Relaxed crystal structures

La8Ru2Bi7 (R-3m), relaxed in r2SCAN:
{"group": "R-3m", "cell": {"a": 9.61, "c": 21.887}, "sites": [["Ru", "6c", 0, 0, 0.0568], ["Bi", "3b", 0, 0, 0.5], ["Bi", "9e", 0.5, 0, 0], ["Bi", "9d", 0.5, 0, 0.5], ["La", "6c", 0, 0, 0.2482], ["La", "18h", 0.1667, 0.8333, 0.0792]]}
